Relaxed structures: amorphous SiO2/HfO2 with an oxide layer of 75% Nd and 25% Ge

Each slab has the added oxide between SiO2 below and HfO2 above. Learned potentials melted, quenched and relaxed it. DFT then relaxed only its middle, for up to 12 steps.

A slab (Ge2Hf24Nd6O109Si24), relaxed in r2SCAN:
165
Lattice="10.5 0 0 0 10.5 0 0 0 29" pbc="T T F"
O 4.412 6.795 5.056
O 7.144 5.593 5.158
O 6.762 8.245 5.196
O 9.366 8.758 5.205
O 7.743 0.365 5.39
O 1.712 7.989 5.387
O 9.973 4.476 5.639
O 1.966 5.513 5.592
Si 6.051 6.814 5.571
Si 2.872 6.86 5.777
Si 7.913 9.271 5.785
O 7.751 3.126 5.935
Si 8.308 4.665 5.961
Si 0.274 8.526 6.024
O 5.55 1.588 6.066
Si 7.18 1.645 6.265
Si 0.908 4.649 6.498
O 0.64 10.018 6.516
O 3.124 0.401 6.617
O 1.903 3.441 7.021
Si 4.538 0.977 7.184
O 5.881 6.712 7.183
O 10.245 7.582 7.224
O 8.402 5.485 7.359
O 3.268 7.054 7.355
O 7.734 9.245 7.434
Si 1.796 0.036 7.487
O 4.245 4.676 7.559
O 7.498 1.3 7.843
O 0.429 5.288 7.931
Si 4.544 6.226 7.941
Si 3.195 3.532 8.033
Si 9.655 6.299 8.009
O 5.365 10.351 8.034
O 4.045 2.17 8.142
O 1.057 1.199 8.381
Si 6.973 10.341 8.392
O 2.264 9.379 8.532
O 2.409 3.321 9.493
O 4.816 6.417 9.497
O 9.465 6.754 9.562
Si 1.439 2.011 9.734
O 7.201 10.072 9.926
Si 1.951 9.552 10.145
O 0.075 2.512 10.398
O 0.487 8.842 10.427
O 2.075 0.715 10.587
Si 9.889 7.723 10.8
O 3.095 8.948 11.044
Si 5.222 6.667 11.052
O 5.782 8.256 11.181
Si 7.125 9.122 11.22
O 8.217 1.848 11.384
O 8.522 8.387 11.357
O 5.495 1.59 11.734
Si 9.64 2.566 11.713
O 6.349 5.739 11.707
O 3.779 6.535 11.78
O 10.275 6.867 12.153
Si 6.963 1.403 12.275
O 9.441 4.015 12.285
Nd 4.079 10.433 12.361
O 7.07 10.203 12.465
O 10.371 1.589 12.831
Nd 7.979 5.414 13.258
Si 3.413 6.881 13.31
O 2.257 0.72 13.638
O 1.974 7.583 13.692
O 7.287 1.909 13.8
Ge 0.264 7.195 13.845
Si 1.072 1.791 13.891
O 1.506 3.398 13.931
O 4.481 7.905 13.93
O 3.363 5.412 14.018
O 7.363 7.427 14.289
O 5.024 0.142 14.528
O 3.932 2.931 14.47
O 10.302 8.739 14.584
Nd 8.095 9.486 14.64
Si 2.828 4.081 14.691
O 10.191 5.798 14.668
Si 7.364 2.476 15.344
O 8.024 3.964 15.265
O 0.549 1.516 15.407
Ge 4.551 1.56 15.378
Nd 1.871 9.816 15.463
Nd 5.502 7.447 15.905
O 5.898 2.446 16.044
Nd 10.439 3.802 15.963
O 8.242 1.41 16.228
O 2.325 4.452 16.191
O 3.289 1.054 16.491
O 3.463 8.626 16.528
O 7.249 8.688 16.587
O 9.307 3.43 18
O 4.024 6.482 17.996
O 1.354 3.133 18.112
O 6.645 6.51 18.139
O 1.697 10.091 18.115
O 9.312 10.097 18.074
O 3.934 3.19 18.199
O 1.455 6.614 18.152
O 9.169 6.65 18.179
Hf 8.06 1.409 18.321
Hf 2.667 1.561 18.338
Hf 2.761 8.184 18.317
O 6.756 10.36 18.294
O 6.839 3.199 18.369
Hf 2.771 4.872 18.37
Hf 8.053 8.445 18.4
Hf 8.017 4.96 18.649
O 4.331 8.529 19.536
O 4.242 1.165 19.557
Hf 0.2 10.138 19.625
O 9.506 1.45 19.746
Hf 5.361 3.119 19.695
Hf 0.102 3.196 19.712
Hf 5.353 6.613 19.669
Hf 0.111 6.695 19.695
Hf 5.547 10.175 19.805
O 4.234 4.909 19.925
O 9.555 8.448 19.935
O 1.512 1.433 20.117
O 1.537 4.868 20.079
O 9.464 4.929 20.064
O 1.552 8.389 20.126
O 6.812 8.386 20.12
O 6.751 1.452 20.218
O 6.737 4.964 20.215
O 0.382 3.17 21.81
O 5.628 3.171 21.835
O 0.381 6.669 21.81
O 5.627 6.67 21.833
O 0.381 10.169 21.81
O 5.627 10.17 21.834
O 2.91 3.163 22.02
O 8.155 3.172 22.018
O 2.909 6.665 22.017
O 8.154 6.67 22.019
O 2.91 10.166 22.02
O 8.152 10.171 22.021
Hf 1.796 1.415 22.298
Hf 7.04 1.421 22.316
Hf 1.796 4.914 22.296
Hf 7.04 4.92 22.316
Hf 1.795 8.416 22.296
Hf 7.04 8.419 22.316
Hf 4.375 3.164 23.418
Hf 9.632 3.17 23.398
Hf 4.374 6.664 23.415
Hf 9.632 6.668 23.398
Hf 4.376 10.164 23.417
Hf 9.631 10.169 23.398
O 0.423 1.419 23.766
O 3.227 1.414 23.838
O 5.67 1.418 23.79
O 8.484 1.422 23.833
O 0.426 4.916 23.766
O 3.228 4.915 23.833
O 5.671 4.918 23.792
O 8.486 4.921 23.834
O 0.425 8.42 23.765
O 3.227 8.414 23.834
O 5.671 8.416 23.791
O 8.485 8.419 23.832

A slab (Ge2Hf24Nd6O109Si24), relaxed in r2SCAN:
165
Lattice="10.5 0 0 0 10.5 0 0 0 29" pbc="T T F"
O 4.008 6.889 5.102
O 0.987 2.714 5.24
O 1.86 5.415 5.228
O 1.375 8.033 5.285
O 0.278 0.039 5.432
O 5.607 4.732 5.472
O 6.736 7.254 5.486
O 9.162 8.438 5.64
Si 2.464 6.873 5.698
O 5.872 1.86 5.823
Si 5.41 6.345 5.796
Si 0.933 4.253 5.861
Si 0.179 8.973 5.939
O 9.908 4.815 5.967
Si 1.073 1.298 6.091
O 6.916 9.828 6.085
O 2.594 0.757 6.312
Si 6.163 3.413 6.289
O 7.766 3.491 6.308
Si 7.649 8.38 6.277
Si 6.219 0.589 6.82
Si 8.824 4.387 7.107
O 2.664 7.051 7.318
O 1.383 4.031 7.391
O 5.21 6.527 7.394
O 4.829 0.07 7.516
O 0.377 8.959 7.537
O 0.527 1.597 7.621
Si 3.307 0.58 7.767
O 5.564 3.476 7.79
O 8.032 5.595 7.787
O 7.292 1.156 7.932
O 7.77 8.082 7.888
Si 3.836 6.4 8.245
O 9.531 3.603 8.348
O 3.392 2.081 8.39
Si 0.557 3.048 8.37
O 3.46 4.846 8.368
Si 4.21 3.451 8.653
O 2.446 10.055 8.73
Si 7.954 6.805 8.813
Si 1.096 9.259 8.938
Si 6.983 0.285 9.45
O 6.114 9.385 9.354
O 9.387 6.783 9.5
O 4.218 7.322 9.515
O 1.299 7.842 9.712
O 0.937 3.334 9.92
O 0.21 10.197 9.894
O 6.781 6.857 9.959
Si 5.575 8.046 10.08
O 4.71 3.491 10.215
O 6.05 1.28 10.277
O 8.255 10.314 10.362
Si 0.085 7.11 10.486
Si 9.665 9.887 11.065
Si 5.124 2.241 11.198
Si 0.221 4.145 11.205
O 9.116 4.172 11.183
O 0.62 5.804 11.232
O 9.969 8.269 11.518
O 5.27 8.405 11.611
O 3.759 1.567 11.705
Nd 7.204 4.747 12.145
O 9.946 0.164 12.421
O 6.084 2.778 12.382
O 3.18 6.484 12.423
O 0.873 3.526 12.52
O 2.435 9.799 12.638
Ge 4.655 7.234 12.807
Ge 3.393 0.63 13.154
O 6.206 6.561 13.272
Nd 1.619 7.949 13.434
O 4.948 0.434 13.975
Si 9.637 10.395 14.036
O 7.897 4.005 14.133
O 8.089 9.899 14.067
O 4.066 8.199 14.211
Nd 7.064 1.673 14.349
O 2.667 1.446 14.584
O 9.578 1.419 14.612
Nd 0.712 2.948 14.562
O 0.181 9.387 14.732
Nd 6.988 8.138 15.083
O 10.055 4.862 15.356
Si 8.442 4.626 15.572
O 2.249 6.935 15.721
Si 3.711 7.746 15.776
O 5.627 2.257 15.938
Hf 4.317 0.69 16.006
O 7.608 5.972 16.01
O 5.009 6.868 16.135
O 5.988 9.885 16.107
O 3.339 9.223 16.402
O 8.039 3.501 16.678
O 2.734 1.372 17.432
Hf 1.206 6.108 17.437
O 7.724 8.148 17.459
Nd 1.203 9.717 17.482
O 10.443 7.68 17.563
O 7.773 0.886 17.737
Hf 6.377 6.352 17.745
O 0.072 1.22 17.78
Hf 6.581 2.605 17.828
O 5.195 0.895 17.936
O 0.083 4.38 17.877
O 2.602 4.472 17.866
O 5.591 4.466 17.878
O 5.365 8.044 18.218
Hf 6.549 9.742 18.164
Hf 1.367 2.772 18.313
O 2.482 7.113 18.496
O 7.936 6.046 19.05
Hf 9.185 7.929 19.172
Hf 9.155 0.944 19.251
O 8.017 2.842 19.337
Hf 4.096 4.343 19.293
O 2.717 9.792 19.251
Hf 3.814 0.963 19.387
Hf 9.214 4.486 19.374
Hf 3.865 8.113 19.455
O 8.003 9.643 19.574
O 10.453 9.646 19.59
O 5.27 2.697 19.722
O 2.724 2.689 19.753
O 4.934 6.156 19.782
O 10.428 6.226 19.805
O 0.009 2.702 19.856
O 5.209 9.833 19.884
O 9.303 4.459 21.447
O 9.3 7.968 21.448
O 4.049 0.954 21.462
O 9.3 0.957 21.45
O 4.049 4.453 21.462
O 4.046 7.961 21.462
O 1.332 4.455 21.649
O 6.577 4.458 21.648
O 6.575 7.958 21.649
O 1.331 0.958 21.653
O 6.577 0.955 21.656
O 1.329 7.96 21.655
Hf 0.217 2.706 21.933
Hf 5.464 2.706 21.942
Hf 0.219 6.207 21.931
Hf 5.463 6.207 21.942
Hf 0.215 9.71 21.935
Hf 5.461 9.707 21.945
Hf 2.801 0.955 23.048
Hf 8.055 0.956 23.038
Hf 2.8 4.453 23.046
Hf 8.054 4.458 23.032
Hf 2.799 7.957 23.048
Hf 8.052 7.958 23.034
O 4.098 2.702 23.418
O 9.348 2.708 23.403
O 4.098 6.205 23.418
O 9.35 6.21 23.4
O 4.097 9.706 23.423
O 9.349 9.71 23.411
O 1.653 2.707 23.469
O 6.908 2.71 23.463
O 1.656 6.204 23.463
O 6.909 6.209 23.462
O 1.653 9.708 23.469
O 6.907 9.705 23.467

A slab (Ge2Hf24Nd6O109Si24), relaxed in r2SCAN:
165
Lattice="10.5 0 0 0 10.5 0 0 0 30" pbc="T T F"
O 7.545 0.778 5.492
O 10.329 0.141 5.609
O 1.851 8.677 5.72
O 4.796 1.503 5.836
O 2.401 5.958 5.938
O 2.276 0.732 5.986
O 6.737 3.185 6.004
Si 8.825 0.057 6.221
Si 6.364 1.635 6.249
O 4.416 7.71 6.221
O 8.548 8.969 6.216
Si 1.202 10.078 6.314
O 6.147 5.694 6.416
Si 2.773 7.508 6.374
O 2.776 3.269 6.496
Si 3.366 1.736 6.603
Si 2.027 4.667 6.906
O 0.393 4.509 6.952
Si 6.69 4.343 7.117
O 9.346 6.672 7.157
Si 5.548 6.995 7.178
Si 8.456 7.984 7.482
O 8.212 4.478 7.66
O 6.854 7.806 7.69
O 8.913 0.657 7.753
O 6.475 1.238 7.832
Si 9.656 5.201 7.768
O 0.888 9.844 7.904
O 2.497 7.604 7.973
O 3.584 1.217 8.119
O 5.593 3.934 8.259
O 2.55 5.073 8.394
O 4.798 6.534 8.538
Si 7.773 1.135 8.815
O 9.142 8.653 8.786
Si 3.217 6.475 8.884
Si 0.05 9.358 9.206
O 10.115 5.268 9.315
O 8.445 2.424 9.493
Si 3.503 1.416 9.711
Si 5.231 3.771 9.834
O 7.522 0.072 10.018
O 3.849 2.975 9.985
O 10.166 0.176 10.17
O 1.163 8.905 10.342
O 4.643 0.543 10.428
O 2.094 1.026 10.351
O 3.041 6.875 10.434
O 6.387 3.069 10.715
O 5.08 5.132 10.677
Si 9.937 5.194 10.931
Si 7.949 2.793 10.977
Si 1.062 10.463 11.034
O 1.032 4.934 11.238
O 8.972 3.926 11.476
Si 7.607 10.467 11.644
O 9.298 6.361 11.798
Si 3.466 7.611 11.796
O 3.618 9.184 11.841
Si 4.723 10.429 11.933
O 6.198 9.754 11.998
O 7.811 1.591 12.105
Si 4.867 5.247 12.284
Si 1.883 5.233 12.535
O 4.749 6.876 12.47
O 1.085 0.094 12.598
O 3.371 4.623 12.615
O 8.633 9.735 12.655
O 2.202 6.936 12.786
O 4.608 0.996 13.112
O 6.036 4.663 13.195
O 0.884 4.776 13.715
Nd 8.069 5.879 13.669
Nd 6.293 2.086 14.289
Si 8.275 9.541 14.29
O 3.473 8.739 14.528
Ge 2.365 7.464 14.622
O 8.15 7.947 14.581
O 6.941 10.399 14.663
Nd 1.26 10.414 14.78
O 8.093 3.853 14.951
O 0.822 8.048 15.016
O 9.498 10.037 15.26
Ge 1.351 4.601 15.392
O 2.7 5.868 15.351
O 1.962 3.082 15.794
O 3.022 0.73 15.938
O 0.036 5.262 16.283
Nd 4.739 9.702 16.27
O 5.835 1.662 16.523
Hf 8.735 4.302 16.717
O 8.172 6.239 16.707
Nd 9.719 8.049 16.796
O 5.457 7.501 16.946
O 2.855 8.483 17.262
Hf 2.851 2.064 17.411
O 8.905 2.441 17.567
Nd 3.139 6.217 17.673
O 3.88 3.694 17.93
O 7.042 4.285 17.921
O 0.491 10.091 17.864
Hf 6.882 2.214 18.069
Hf 6.703 6.642 18.101
O 3.784 0.332 18.4
O 1.146 2.124 18.406
O 8.046 8.249 18.352
O 7.77 0.478 18.762
O 1.424 5.002 18.813
Hf 9.825 0.977 18.873
O 4.873 5.844 18.932
O 0.607 7.662 18.87
Hf 2.025 9.21 18.881
O 5.663 2.276 19.669
Hf 4.5 3.92 19.901
O 2.959 7.488 19.868
O 6.369 7.666 20.019
Hf 7.745 9.323 20.035
Hf 1.071 3.321 20.165
Hf 4.324 0.768 20.294
O 3.056 2.424 20.267
Hf 1.106 6.325 20.26
O 10.017 2.197 20.352
O 9.579 9.994 20.443
O 10.231 4.948 20.709
Hf 4.741 6.894 20.707
O 2.75 10.082 20.679
O 6.039 10.213 20.731
O 2.865 5.045 20.809
O 5.886 5.063 20.851
O 1.002 3.412 22.378
O 4.503 3.411 22.375
O 8.006 3.413 22.373
O 0.995 8.663 22.37
O 4.505 8.662 22.37
O 8.015 8.663 22.37
O 1.003 0.69 22.564
O 4.504 0.687 22.566
O 8.006 0.69 22.561
O 1.001 5.938 22.566
O 4.502 5.936 22.567
O 8.003 5.939 22.562
Hf 2.75 4.822 22.86
Hf 6.253 4.823 22.857
Hf 9.751 4.821 22.858
Hf 2.751 10.076 22.853
Hf 6.256 10.074 22.852
Hf 9.754 10.071 22.855
Hf 1.002 2.156 23.959
Hf 4.504 2.159 23.957
Hf 8.006 2.157 23.955
Hf 1 7.41 23.954
Hf 4.503 7.409 23.953
Hf 8.005 7.409 23.953
O 9.749 3.449 24.331
O 2.753 3.452 24.333
O 6.255 3.451 24.328
O 2.749 8.702 24.321
O 6.256 8.702 24.322
O 9.754 8.701 24.333
O 2.753 1.01 24.381
O 6.255 1.01 24.38
O 9.753 1.006 24.383
O 2.751 6.263 24.382
O 6.253 6.261 24.38
O 9.75 6.257 24.382

A slab (Ge2Hf24Nd6O109Si24), relaxed in r2SCAN:
165
Lattice="10.5 0 0 0 10.5 0 0 0 29" pbc="T T F"
O 3.939 5.173 5.094
O 6.318 6.711 5.072
O 8.316 8.392 5.25
O 1.421 1.264 5.325
O 9.181 1.003 5.391
O 1.202 4.577 5.39
O 3.978 0.631 5.526
O 0.269 9.429 5.526
O 8.992 4.563 5.588
O 10.44 6.802 5.598
O 5.67 9.144 5.558
O 6.534 1.057 5.75
Si 5.37 5.598 5.763
Si 6.825 8.054 5.833
Si 0.126 0.5 5.909
O 6.305 4.277 5.92
Si 2.709 4.539 5.982
Si 9.786 8.22 5.956
Si 10.389 5.257 6.071
Si 5.329 0.082 6.201
Si 2.78 1.459 6.194
O 3.137 3.019 6.279
Si 7.97 1.132 6.473
Si 7.769 4.099 6.578
O 8.038 2.604 7.108
O 4.993 6.322 7.164
O 2.613 5.385 7.366
O 0.086 0.824 7.521
O 7.034 8.044 7.462
O 9.595 8.329 7.572
O 8.042 10.459 7.585
O 2.591 0.856 7.695
O 10.423 5.112 7.705
O 5.168 0.045 7.824
O 7.86 4.992 7.928
Si 3.793 6.082 8.207
Si 8.206 8.943 8.15
Si 1.27 0.757 8.622
Si 9.235 4.966 8.797
O 3.146 7.378 8.937
Si 4.946 0.225 9.421
O 4.585 5.245 9.356
O 1.136 9.851 9.44
O 1.155 1.931 9.659
O 8.155 8.873 9.727
O 9.288 3.709 9.775
O 9.354 6.27 9.811
O 4.258 1.591 10.016
O 6.415 0.296 10.089
O 4.332 9.363 10.059
Si 3.464 8.039 10.39
Si 7.487 9.85 10.793
Si 4.896 5.48 10.92
Si 0.964 9.396 10.982
O 10.235 8.363 11.105
Nd 10.109 2.168 11.164
Si 9.87 6.818 11.211
O 4.048 6.825 11.319
O 2.273 8.533 11.34
Si 4.123 2.408 11.438
O 4.66 4.002 11.508
O 6.344 6.039 11.496
O 8.374 0.356 11.645
O 6.775 8.795 11.87
O 0.597 6.064 11.962
O 0.718 0.058 12.062
O 2.681 2.453 12.129
O 8.609 6.792 12.335
Si 6.993 7.242 12.354
O 5.088 1.771 12.627
O 0.048 3.702 12.841
Si 0.852 5.065 13.224
Nd 6.886 0.675 13.493
O 9.126 1.611 13.817
O 2.347 4.995 13.812
O 6.831 7.339 13.979
Nd 3.491 2.698 14.248
Nd 0.406 10.374 14.27
O 9.883 8.396 14.354
O 10.361 5.482 14.512
Hf 8.848 6.834 14.558
Hf 9.492 3.312 14.663
O 7.828 4.622 14.747
O 2.671 0.466 14.754
O 5.033 9.629 14.897
O 0.928 2.877 15.209
O 4.887 4.636 15.234
O 2.609 8.429 15.276
O 6.244 2.252 15.379
Si 3.49 9.769 15.491
O 7.624 10.203 15.465
Nd 3.238 6.288 15.622
Ge 6.446 4.041 15.734
Hf 6.412 8.561 16.03
O 8.602 2.628 16.393
O 8.058 7.296 16.364
O 3.099 2.349 16.704
Ge 1.608 3.236 16.788
Hf 7.149 1.045 16.904
O 4.922 7.499 16.982
O 2.045 4.911 17.109
O 3.712 10.069 17.126
O 6.842 4.439 17.449
O 6.413 9.626 17.682
O 0.261 2.634 17.75
O 9.827 5.356 17.828
O 10.168 8.749 17.852
O 5.554 1.748 17.986
Hf 8.853 3.611 18.206
Hf 9.042 7.155 18.193
Hf 3.558 1.272 18.413
O 8.09 1.618 18.645
Hf 4.44 8.618 18.687
O 1.849 0.235 18.854
O 2.534 7.972 18.884
O 2.419 2.749 19.305
O 7.497 6.786 19.294
Nd 1.31 5.318 19.36
Hf 0.837 8.995 19.399
Hf 6.135 5.414 19.503
Hf 0.683 1.76 19.581
Hf 6.458 2.224 19.714
O 7.565 3.88 19.802
O 4.536 10.492 19.799
O 4.822 6.942 19.874
O 10.347 7.118 19.892
O 5.003 3.628 19.962
O 10.161 3.571 19.967
O 10.127 0.076 20.062
O 0.819 1.818 21.634
O 6.07 1.818 21.636
O 0.82 5.327 21.631
O 6.07 5.323 21.635
O 0.821 8.825 21.633
O 6.07 8.824 21.635
O 3.542 1.828 21.829
O 8.792 1.829 21.829
O 3.543 5.327 21.83
O 8.791 5.327 21.828
O 3.542 8.826 21.828
O 8.794 8.826 21.829
Hf 4.658 0.077 22.118
Hf 9.908 0.077 22.116
Hf 4.657 3.578 22.122
Hf 9.905 3.579 22.118
Hf 4.657 7.078 22.119
Hf 9.908 7.077 22.116
Hf 2.072 1.824 23.218
Hf 7.322 1.825 23.22
Hf 2.071 5.326 23.218
Hf 7.322 5.326 23.22
Hf 2.072 8.826 23.218
Hf 7.324 8.825 23.219
O 0.778 0.077 23.59
O 3.219 0.076 23.642
O 6.03 0.078 23.591
O 8.47 0.076 23.642
O 0.779 3.578 23.587
O 3.22 3.576 23.646
O 6.029 3.576 23.593
O 8.47 3.578 23.645
O 0.778 7.079 23.59
O 3.22 7.076 23.643
O 6.029 7.08 23.591
O 8.471 7.075 23.644

A slab (Ge2Hf24Nd6O109Si24), relaxed in r2SCAN:
165
Lattice="10.5 0 0 0 10.5 0 0 0 30" pbc="T T F"
O 1.486 5.811 5.461
O 2.027 2.975 5.717
O 1.448 0.438 5.755
O 0.643 8.482 5.818
O 9.312 0.175 6.136
O 3.98 1.221 6.132
O 10.128 4.132 6.214
Si 1.259 4.335 6.175
O 6.756 0.891 6.298
Si 1.515 7.2 6.37
O 5.111 9.277 6.379
Si 0.287 9.986 6.377
Si 2.407 1.551 6.451
O 3.102 7.544 6.584
Si 5.26 0.381 6.703
Si 8.188 0.898 7.11
Si 4.492 8.036 7.262
O 8.543 2.497 7.437
O 7.865 5.227 7.391
Si 9.067 4.085 7.469
O 5.612 6.841 7.458
O 1.867 4.511 7.678
O 0.76 6.857 7.776
O 0.387 9.993 8
O 2.063 1.444 8.081
O 5.217 0.581 8.304
Si 6.961 6.324 8.256
O 8.077 10.421 8.455
Si 0.943 5.465 8.598
O 10.018 4.666 8.72
O 7.754 7.709 8.689
O 4.125 8.691 8.719
Si 0.948 0.635 9.001
O 6.428 5.421 9.448
Si 7.748 9.129 9.416
Si 4.861 9.972 9.412
O 10.487 1.74 9.72
O 1.731 5.789 9.973
O 6.29 9.504 10.056
O 1.682 10.304 10.166
Nd 4.863 4.115 10.293
O 4.133 0.241 10.638
O 8.596 8.824 10.774
O 2.175 2.193 11.057
Si 2.654 0.584 11.213
Si 0.488 2.357 11.191
O 0.405 7.766 11.17
Si 1.686 6.799 11.274
O 10.409 3.807 11.528
O 3.022 7.669 11.51
O 5.72 2.79 11.746
O 4.647 5.677 11.675
O 9.012 6.059 11.696
Si 9.389 7.648 11.739
O 0.084 1.303 12.344
Si 4.327 7.073 12.365
O 8.021 3.661 12.546
Si 9.323 4.63 12.52
O 5.438 8.179 12.501
O 1.55 5.833 12.571
O 2.417 0.153 12.733
Nd 7.056 9.655 12.766
Si 6.649 2.917 13.064
O 9.005 8.291 13.146
Si 1.077 0.739 13.547
O 6.854 1.371 13.659
O 3.757 6.543 13.869
O 9.847 4.926 14.002
Si 2.191 6.063 14.03
O 1.659 2.085 14.277
O 6.017 3.713 14.338
O 0.315 10.188 14.398
O 2.363 4.639 14.799
O 1.475 7.335 14.801
O 7.077 8.87 14.871
O 4.189 8.758 15.347
Si 2.335 3.049 15.353
Nd 9.539 8.604 15.447
O 3.85 2.744 15.784
Nd 6.041 1.762 15.934
Nd 4.809 5.02 15.922
Ge 2.644 8.197 15.983
Ge 5.812 8.547 16.017
O 8.956 2.559 16.334
Nd 9.816 4.661 16.274
O 1.379 3.211 16.642
O 1.814 9.579 16.599
O 8.82 10.427 16.57
O 8.798 6.671 16.69
O 6.023 6.942 16.717
O 2.841 6.686 16.867
O 6.306 3.714 17.059
O 5.988 9.923 17.087
Si 9.351 1.276 17.189
O 0.267 1.199 18.062
Hf 7.516 6.686 18.293
O 0.717 5.043 18.408
O 5.898 1.504 18.508
O 3.309 4.681 18.456
O 8.554 4.739 18.466
O 0.701 8.212 18.497
O 8.488 8.548 18.542
O 2.936 1.383 18.55
O 8.365 1.45 18.578
Hf 1.889 3.179 18.627
O 3.221 8.529 18.621
Hf 1.834 10.072 18.605
Hf 2 6.659 18.796
Hf 7.007 3.308 18.92
Hf 7.028 10.048 18.874
O 6.122 5.303 19.187
O 6.141 8.098 19.187
Hf 4.44 1.42 20.008
O 0.425 3.059 20.03
Hf 9.842 4.926 20.049
Hf 9.838 8.338 20.04
Hf 9.749 1.356 20.116
Hf 4.458 4.775 20.11
Hf 4.475 8.56 20.133
O 0.432 10.172 20.141
O 5.626 10.263 20.315
O 5.609 3.113 20.382
O 0.561 6.602 20.394
O 3.419 6.63 20.427
O 8.486 6.623 20.359
O 3.095 3.141 20.504
O 3.121 10.194 20.518
O 8.39 10.197 20.546
O 8.419 3.162 20.556
O 4.312 1.4 22.193
O 9.559 1.41 22.181
O 4.316 4.903 22.191
O 9.561 4.907 22.185
O 4.316 8.395 22.196
O 9.563 8.404 22.186
O 1.785 1.395 22.377
O 7.032 1.41 22.385
O 1.786 4.895 22.379
O 7.034 4.912 22.39
O 1.79 8.394 22.384
O 7.034 8.407 22.389
Hf 2.902 3.147 22.671
Hf 8.147 3.159 22.67
Hf 2.904 6.643 22.674
Hf 8.149 6.659 22.674
Hf 2.902 10.146 22.676
Hf 8.147 10.159 22.668
Hf 0.312 1.398 23.765
Hf 5.563 1.405 23.779
Hf 0.313 4.895 23.769
Hf 5.563 4.905 23.781
Hf 0.314 8.396 23.77
Hf 5.565 8.402 23.783
O 4.269 3.155 24.148
O 9.52 3.155 24.142
O 9.518 6.653 24.147
O 9.516 10.159 24.14
O 1.461 3.144 24.192
O 6.712 3.156 24.201
O 1.458 6.643 24.193
O 4.266 6.647 24.156
O 6.711 6.659 24.207
O 1.457 10.145 24.193
O 4.266 10.152 24.155
O 6.709 10.156 24.198
